Relaxed structures from a DFT study of the Σ3 (112)[1-10] symmetric tilt grain boundary in bcc Fe

They can include metastable forms and reference structures, such as a clean host or a free molecule. Learned potentials proposed many of the starting structures, and made any amorphous part.

One form of the boundary (Fe22, net moment 58.5 μB), relaxed in r2SCAN:
{"group": "Pnnm", "cell": {"a": 2.482, "b": 25.943, "c": 4.054}, "sites": [["Fe", "2d", 0, 0.5, 0.5], ["Fe", "4g", 0.0037, 0.6355, 0], ["Fe", "4g", 0.1517, 0.1799, 0], ["Fe", "4g", 0.1657, 0.9098, 0], ["Fe", "4g", 0.1665, 0.045, 0.5], ["Fe", "4g", 0.1732, 0.7728, 0.5]]}

One form of the boundary (Fe22, net moment 58.5 μB), relaxed in r2SCAN:
{"group": "Pnnm", "cell": {"a": 2.482, "b": 25.94, "c": 4.054}, "sites": [["Fe", "2d", 0, 0.5, 0.5], ["Fe", "4g", 0.0026, 0.3645, 0], ["Fe", "4g", 0.1529, 0.8201, 0], ["Fe", "4g", 0.1648, 0.0902, 0], ["Fe", "4g", 0.1669, 0.955, 0.5], ["Fe", "4g", 0.1713, 0.2272, 0.5]]}

The cleaved cell (Fe22, net moment 59.3 μB), relaxed in r2SCAN:
22
Lattice="4.0538 0 0 0 2.4825 0 0 0 38.9427" pbc="T T F"
Fe 3.038 0.82 7.204
Fe 1.011 1.88 8.267
Fe 3.038 0.177 9.485
Fe 1.011 1.019 10.658
Fe 3.038 1.848 11.818
Fe 1.011 0.193 12.986
Fe 3.038 1.016 14.157
Fe 1.011 1.856 15.329
Fe 3.038 0.231 16.483
Fe 1.011 1.039 17.709
Fe 3.038 2.283 18.89
Fe 1.011 1.479 20.118
Fe 3.038 0.623 21.269
Fe 1.011 2.272 22.446
Fe 3.038 1.446 23.617
Fe 1.011 0.622 24.782
Fe 3.038 2.288 25.95
Fe 1.011 1.468 27.121
Fe 3.038 0.641 28.284
Fe 1.011 2.279 29.454
Fe 3.038 1.502 30.674
Fe 1.011 0.442 31.739

The cleaved cell (Fe12, net moment 32.7 μB), relaxed in r2SCAN:
12
Lattice="4.0538 0 0 0 2.4825 0 0 0 27.0429" pbc="T T F"
Fe 2.028 1.848 7.152
Fe 0.001 0.79 8.219
Fe 2.028 0.002 9.434
Fe 0.001 1.646 10.607
Fe 2.028 0.818 11.77
Fe 0.001 2.475 12.934
Fe 2.028 1.662 14.108
Fe 0.001 0.836 15.273
Fe 2.028 0.008 16.436
Fe 0.001 1.652 17.609
Fe 2.028 0.864 18.824
Fe 0.001 2.288 19.891
